Relaxed point defects in BaPt5 (P6/mmm)

Each is one defect in a periodic cell, named by the atoms that it adds and removes. Nearby atoms may have rearranged, and its site needn't be the most stable one. Unless it was free, the lattice is the bulk crystal's, which may come from another functional.

One Ba vacancy (Ba8Pt45), relaxed in r2SCAN:
53
Lattice="-8.3573 -4.8251 0 8.3573 -4.8251 0 0 0 12.9697" pbc="T T T"
Pt 0 -6.61 0
Ba -2.786 -4.825 0
Ba 2.786 -4.825 0
Pt -5.725 -3.305 0
Pt 5.725 -3.305 0
Pt 0 -3.04 0
Pt -2.632 -1.52 0
Pt 2.632 -1.52 0
Pt 0 -4.825 2.088
Pt -4.179 -2.413 2.088
Pt 4.179 -2.413 2.088
Pt -1.388 -7.246 2.181
Pt 1.388 -7.246 2.181
Pt -5.581 -4.825 2.181
Pt 5.581 -4.825 2.181
Pt -1.388 -2.404 2.181
Pt 1.388 -2.404 2.181
Pt 0 -6.401 4.32
Ba -2.786 -4.825 4.304
Ba 2.786 -4.825 4.304
Pt -5.544 -3.201 4.32
Pt 0 -3.249 4.32
Pt 5.544 -3.201 4.32
Pt -2.814 -1.624 4.32
Pt 2.814 -1.624 4.32
Ba 0 0 4.251
Pt -1.39 -7.243 6.485
Pt 1.39 -7.243 6.485
Pt -5.578 -4.825 6.485
Pt 0 -4.825 6.485
Pt 5.578 -4.825 6.485
Pt -4.179 -2.413 6.485
Pt -1.39 -2.407 6.485
Pt 1.39 -2.407 6.485
Pt 4.179 -2.413 6.485
Pt 0 -6.401 8.65
Ba -2.786 -4.825 8.666
Ba 2.786 -4.825 8.666
Pt -5.544 -3.201 8.65
Pt 0 -3.249 8.65
Pt 5.544 -3.201 8.65
Pt -2.814 -1.624 8.65
Pt 2.814 -1.624 8.65
Ba 0 0 8.719
Pt -1.388 -7.246 10.789
Pt 1.388 -7.246 10.789
Pt -5.581 -4.825 10.789
Pt 5.581 -4.825 10.789
Pt -1.388 -2.404 10.789
Pt 1.388 -2.404 10.789
Pt 0 -4.825 10.882
Pt -4.179 -2.413 10.882
Pt 4.179 -2.413 10.882

One Pt vacancy (Ba9Pt44), relaxed in r2SCAN:
53
Lattice="-8.3573 -4.8251 0 8.3573 -4.8251 0 0 0 12.9697" pbc="T T T"
Ba 0 -9.538 0
Pt -2.779 -8.038 0
Pt 2.779 -8.038 0
Ba -2.689 -4.881 0
Ba 2.689 -4.881 0
Pt 0 -3.224 0
Pt -2.786 -1.608 0
Pt 2.786 -1.608 0
Pt -1.371 -7.225 2.163
Pt 1.371 -7.225 2.163
Pt 0 -4.851 2.163
Pt -5.569 -4.821 2.155
Pt 5.569 -4.821 2.155
Pt -4.181 -2.417 2.155
Pt -1.388 -2.412 2.155
Pt 1.388 -2.412 2.155
Pt 4.181 -2.417 2.155
Pt 0 -6.433 4.317
Ba -2.788 -4.824 4.322
Ba 2.788 -4.824 4.322
Pt -5.572 -3.217 4.328
Pt 0 -3.217 4.328
Pt 5.572 -3.217 4.328
Pt -2.786 -1.608 4.321
Pt 2.786 -1.608 4.321
Ba 0 -0.002 4.322
Pt -1.389 -7.236 6.485
Pt 1.389 -7.236 6.485
Pt -5.564 -4.826 6.485
Pt 0 -4.829 6.485
Pt 5.564 -4.826 6.485
Pt -4.174 -2.419 6.485
Pt -1.39 -2.405 6.485
Pt 1.39 -2.405 6.485
Pt 4.174 -2.419 6.485
Ba -2.788 -4.824 8.647
Ba 2.788 -4.824 8.647
Pt -5.572 -3.217 8.641
Pt 0 -3.217 8.641
Pt 5.572 -3.217 8.641
Pt -2.786 -1.608 8.649
Pt 2.786 -1.608 8.649
Ba 0 -0.002 8.647
Pt 0 -6.433 8.652
Pt -1.371 -7.225 10.806
Pt 1.371 -7.225 10.806
Pt 0 -4.851 10.806
Pt -5.569 -4.821 10.815
Pt 5.569 -4.821 10.815
Pt -4.181 -2.417 10.815
Pt -1.388 -2.412 10.815
Pt 1.388 -2.412 10.815
Pt 4.181 -2.417 10.815
